Relaxed structures: Fm-3m Ag(100) on R-3m Ba3P2O8(0001)

10 cells of Ag(100) on 3 of Ba3P2O8(0001), with [01-1] along [1-210]; the film is strained by +0.4% and −3.4% in the plane and +2.1% along its normal. The learned potential PET-MAD placed the film on the substrate, for up to three pairs of terminations. DFT then relaxed up to 6 Å on each side of the interface, with the rest of the substrate held and the rest of the film rigid, and the same atoms of each slab alone.

The interface (Ag60Ba27O72P18), relaxed in r2SCAN+rVV10:
177
Lattice="5.575 0 0 -2.7875 14.4844 0 0 0 46.08" pbc="T T F"
Ba 0.001 -0.001 6.946
Ba 2.788 4.827 6.946
Ba 0.001 9.655 6.946
O 2.78 0.162 7.373
O 1.535 2.341 7.38
O 4.044 2.331 7.381
O -0.008 4.99 7.373
O -1.253 7.17 7.38
O 1.256 7.159 7.381
O 2.78 9.818 7.373
O -1.531 11.987 7.381
O 1.535 11.998 7.38
P 2.786 1.609 7.916
P -0.002 6.437 7.916
P 2.786 11.265 7.916
Ba 0.001 3.222 9.417
Ba 2.788 8.05 9.417
Ba 0.001 12.879 9.417
O 2.785 1.602 9.459
O 2.788 4.827 9.471
O -0.003 6.43 9.459
O 0.001 9.655 9.471
O 2.785 11.258 9.459
O -2.787 14.483 9.471
P 0 0 11.011
P 2.788 4.828 11.011
P 0 9.656 11.011
O 0 1.455 11.533
O 1.528 4.101 11.533
O 4.047 4.101 11.533
O 2.787 6.283 11.533
O -1.26 8.929 11.533
O 1.26 8.929 11.533
O 0 11.111 11.533
O -1.528 13.757 11.533
O 1.528 13.757 11.533
Ba 2.787 1.609 12.073
Ba 0 6.438 12.073
Ba 2.787 11.266 12.073
Ba 0 3.219 13.799
Ba 2.787 8.047 13.799
Ba 0 12.875 13.799
O 1.26 0.727 14.339
O 4.315 0.727 14.339
O 2.787 3.373 14.339
O 1.528 5.556 14.339
O 4.047 5.556 14.339
O 0 8.201 14.339
O -1.26 10.384 14.339
O 1.26 10.384 14.339
O 2.787 13.03 14.339
P 0 0 14.869
P 2.787 4.828 14.869
P 0 9.656 14.869
O 0 0 16.403
Ba 2.787 1.609 16.42
O 0 3.219 16.436
O 2.787 4.828 16.403
Ba 0 6.438 16.42
O 2.787 8.047 16.436
O 0 9.656 16.403
Ba 2.787 11.266 16.42
O 0 12.875 16.436
P 0 3.219 17.97
P 2.787 8.047 17.97
P 0 12.875 17.97
O 1.26 2.491 18.5
O 4.315 2.491 18.5
O 0 4.673 18.5
O 1.528 7.319 18.5
O 4.047 7.319 18.5
O 2.787 9.502 18.5
O -1.26 12.148 18.5
O 1.26 12.148 18.5
O 0 14.33 18.5
Ba 0 0 19.04
Ba 2.787 4.828 19.04
Ba 0 9.656 19.04
Ba 2.787 1.609 20.766
Ba 0 6.438 20.766
Ba 2.787 11.266 20.766
O 0.001 1.77 21.266
O 1.266 3.96 21.322
O 4.311 3.96 21.319
O 2.786 6.582 21.279
O -1.523 8.771 21.312
O 1.521 8.771 21.308
O 0 11.416 21.266
O -1.264 13.606 21.295
O 1.265 13.606 21.295
P 0 3.218 21.816
P 2.786 8.036 21.813
P 0 12.87 21.799
O 0 12.836 23.337
Ba 0.001 0.041 23.414
O 2.788 1.554 23.407
O -0.003 3.166 23.354
O 2.781 7.998 23.352
Ba 0.001 9.706 23.426
O 2.788 11.212 23.396
Ba 2.794 4.878 23.456
O -0.012 6.315 23.482
P 2.788 11.282 24.939
P 2.789 1.603 24.95
P -0.001 6.438 25.022
O 2.79 3.067 25.446
O 2.789 12.746 25.423
O 1.532 0.89 25.503
O 4.047 0.889 25.503
O 0.001 7.919 25.453
O -1.529 10.572 25.497
O 1.531 10.573 25.498
O 1.261 5.743 25.602
O 4.318 5.743 25.617
Ba 0.001 12.891 25.849
Ba 0.003 3.206 25.859
Ba 2.787 8.097 25.865
Ag 1.403 5.749 28.629
Ag 4.193 5.749 28.62
Ag -1.392 14.475 28.743
Ag 1.411 14.475 28.742
Ag -1.395 11.517 28.765
Ag 1.411 11.519 28.765
Ag 4.177 2.85 28.865
Ag 1.421 2.852 28.863
Ag -1.367 8.662 28.856
Ag 1.39 8.662 28.86
Ag 0.012 4.342 30.804
Ag 2.8 4.351 30.815
Ag 0.01 7.159 30.809
Ag 2.798 7.166 30.795
Ag 0.01 13 30.785
Ag 2.797 13.001 30.8
Ag 0.01 1.396 30.855
Ag 2.798 1.385 30.86
Ag 0.011 10.12 30.865
Ag 2.799 10.108 30.862
Ag 1.405 2.868 32.919
Ag 4.192 2.867 32.919
Ag 1.405 5.755 32.928
Ag 4.193 5.755 32.928
Ag -1.383 8.639 32.92
Ag 1.404 8.639 32.92
Ag -1.383 11.559 32.928
Ag 1.405 11.559 32.928
Ag -1.383 14.436 32.929
Ag 1.405 14.436 32.928
Ag 0.011 1.409 35.02
Ag 2.799 1.409 35.02
Ag 0.011 4.306 35.02
Ag 2.799 4.306 35.02
Ag 0.011 7.203 35.02
Ag 2.799 7.203 35.02
Ag 0.011 10.1 35.02
Ag 2.799 10.1 35.02
Ag 0.011 12.997 35.02
Ag 2.799 12.997 35.02
Ag 1.399 2.856 37.109
Ag 4.186 2.856 37.109
Ag 1.399 5.752 37.109
Ag 4.186 5.752 37.109
Ag -1.389 8.649 37.109
Ag 1.399 8.649 37.109
Ag -1.389 11.546 37.109
Ag 1.399 11.546 37.109
Ag -1.389 14.443 37.109
Ag 1.399 14.443 37.109
Ag 0.004 1.409 39.163
Ag 2.792 1.409 39.163
Ag 0.004 4.306 39.163
Ag 2.792 4.306 39.163
Ag 0.004 7.202 39.163
Ag 2.792 7.202 39.163
Ag 0.004 10.099 39.163
Ag 2.792 10.099 39.163
Ag 0.004 12.996 39.163
Ag 2.792 12.996 39.163

The strained slab of Fm-3m Ag(100) alone (Ag60), relaxed in r2SCAN+rVV10:
60
Lattice="5.575 0 0 -2.7875 14.4844 0 0 0 24" pbc="T T F"
Ag 1.405 2.859 6.814
Ag 4.192 2.859 6.814
Ag 1.405 5.756 6.814
Ag 4.192 5.756 6.814
Ag -1.383 8.653 6.814
Ag 1.405 8.653 6.814
Ag -1.383 11.55 6.814
Ag 1.405 11.55 6.814
Ag -1.383 14.447 6.814
Ag 1.405 14.447 6.814
Ag 0.012 1.41 8.868
Ag 2.799 1.41 8.868
Ag 0.012 4.307 8.868
Ag 2.799 4.307 8.868
Ag 0.012 7.203 8.868
Ag 2.799 7.203 8.868
Ag 0.012 10.1 8.868
Ag 2.799 10.1 8.868
Ag 0.012 12.997 8.868
Ag 2.799 12.997 8.868
Ag 1.407 2.858 10.957
Ag 4.194 2.858 10.957
Ag 1.407 5.755 10.957
Ag 4.194 5.755 10.957
Ag -1.381 8.651 10.957
Ag 1.407 8.651 10.957
Ag -1.381 11.548 10.957
Ag 1.407 11.548 10.957
Ag -1.381 14.445 10.957
Ag 1.407 14.445 10.957
Ag 0.015 1.409 13.043
Ag 2.802 1.409 13.043
Ag 0.015 4.306 13.043
Ag 2.802 4.306 13.043
Ag 0.015 7.203 13.043
Ag 2.802 7.203 13.043
Ag 0.015 10.1 13.043
Ag 2.802 10.1 13.043
Ag 0.015 12.997 13.043
Ag 2.802 12.997 13.043
Ag 1.402 2.856 15.133
Ag 4.189 2.856 15.133
Ag 1.402 5.752 15.133
Ag 4.189 5.752 15.133
Ag -1.386 8.649 15.133
Ag 1.402 8.649 15.133
Ag -1.386 11.546 15.133
Ag 1.402 11.546 15.133
Ag -1.386 14.443 15.133
Ag 1.402 14.443 15.133
Ag 0.007 1.409 17.186
Ag 2.795 1.409 17.186
Ag 0.007 4.306 17.186
Ag 2.795 4.306 17.186
Ag 0.007 7.202 17.186
Ag 2.795 7.202 17.186
Ag 0.007 10.099 17.186
Ag 2.795 10.099 17.186
Ag 0.007 12.996 17.186
Ag 2.795 12.996 17.186
